Relaxed surfaces of InSbCd2S2 (Imm2)

Miller indices refer to the conventional cell with roughly a = 4.3 Å, b = 13.0 Å, c = 6.1 Å. A slab's termination, or an adsorbate's site, needn't be the most stable one. Unless it was free, the lattice is the bulk crystal's, which may come from another functional.

A (010) slab (4 Cd, 2 In, 4 S and 2 Sb atoms), relaxed in r2SCAN:
12
Lattice="4.3951 0 0 0 6.03 0 0 0 25.3753" pbc="T T F"
S 2.198 1.638 7.208
Cd 0 0.459 7.635
In 2.198 2.888 9.381
Sb 0 4.515 9.514
S 2.198 1.543 11.58
Cd 0 0.116 11.767
Cd 2.198 3.131 13.608
S 0 4.558 13.796
Sb 2.198 1.5 15.862
In 0 5.903 15.995
Cd 2.198 3.474 17.74
S 0 4.653 18.167

A (132) slab (10 Cd, 5 In, 10 S and 5 Sb atoms), relaxed in r2SCAN with the first 6 atoms held:
30
Lattice="7.4652 0 0 -0.1523 10.6586 0 0 0 23.2127" pbc="T T F"
In 4.897 7.24 11.497
S 2.43 0.936 11.601
Cd 2.272 3.555 11.606
Sb 4.878 4.495 11.598
S 7.319 8.042 11.608
Cd 0.024 0.005 11.715
Sb 0.195 7.713 6.725
S 2.49 0.929 7.338
S 4.839 4.491 7.35
In 0.216 10.306 7.601
Cd 5.207 7.011 7.75
Cd 2.736 3.321 7.997
In 6.17 3.639 9.294
Sb 6.202 0.882 9.423
Cd 1.05 7.197 9.361
Cd 3.461 10.609 9.421
S 1.087 4.526 9.499
S 3.573 8.013 9.453
Sb 3.491 8.141 13.692
In 3.685 0.243 13.774
S 6.173 0.92 13.781
S 1.106 4.483 13.772
Cd 0.933 7.121 13.794
Cd 6.157 3.518 13.879
In 2.701 3.464 15.397
Cd 5.175 6.896 15.422
Cd 0.086 10.347 15.437
S 4.891 4.444 15.943
S -0.109 7.905 15.959
Sb 2.592 0.895 16.311

A (100) slab (10 Cd, 5 In, 10 S and 5 Sb atoms), relaxed in r2SCAN:
30
Lattice="6.03 0 0 0 12.9321 0 0 0 23.1702" pbc="T T F"
Sb 4.403 6.466 6.66
S 4.659 2.146 7.245
S 4.659 10.786 7.245
In 5.704 0 7.744
Cd 5.865 4.379 7.699
Cd 5.865 8.553 7.699
In 3.176 6.466 9.173
Sb 1.801 0 9.418
Cd 3.289 2.335 9.413
S 1.714 4.342 9.43
S 1.714 8.59 9.43
Cd 3.289 10.597 9.413
In 0.062 0 11.585
S 4.757 2.177 11.585
Cd 0.28 4.296 11.585
Sb 4.597 6.466 11.585
Cd 0.28 8.636 11.585
S 4.757 10.755 11.585
S 1.714 4.342 13.741
S 1.714 8.59 13.741
Sb 1.801 0 13.753
Cd 3.289 2.335 13.757
Cd 3.289 10.597 13.757
In 3.176 6.466 13.997
In 5.704 0 15.426
Cd 5.865 4.379 15.472
Cd 5.865 8.553 15.472
S 4.659 2.146 15.925
S 4.659 10.786 15.925
Sb 4.403 6.466 16.51

A (101) slab (8 Cd, 4 In, 8 S and 4 Sb atoms), relaxed in r2SCAN with the first 12 atoms held:
24
Lattice="7.4617 0 0 -3.7309 6.4661 0 0 0 25.9752" pbc="T T F"
Sb 4.871 0 10.742
S 1.148 2.163 10.748
S 4.879 4.303 10.748
In 2.245 0 11.547
Cd -1.301 2.265 11.682
Cd 2.43 4.201 11.682
Sb 2.282 0 14.294
S 6.021 2.163 14.299
S 2.29 4.303 14.299
In 7.118 0 15.099
Cd 3.572 2.265 15.233
Cd -0.159 4.201 15.233
S 2.676 2.192 7.157
S -1.055 4.274 7.157
In 3.648 0 7.537
Sb 6.295 0 8.188
Cd 0.36 2.411 8.226
Cd 4.091 4.055 8.226
S 3.682 2.132 17.774
S -0.049 4.334 17.774
Sb 6.977 0 17.922
Cd 1.188 2.14 18.013
Cd 4.919 4.326 18.013
In 4.341 0 19.469
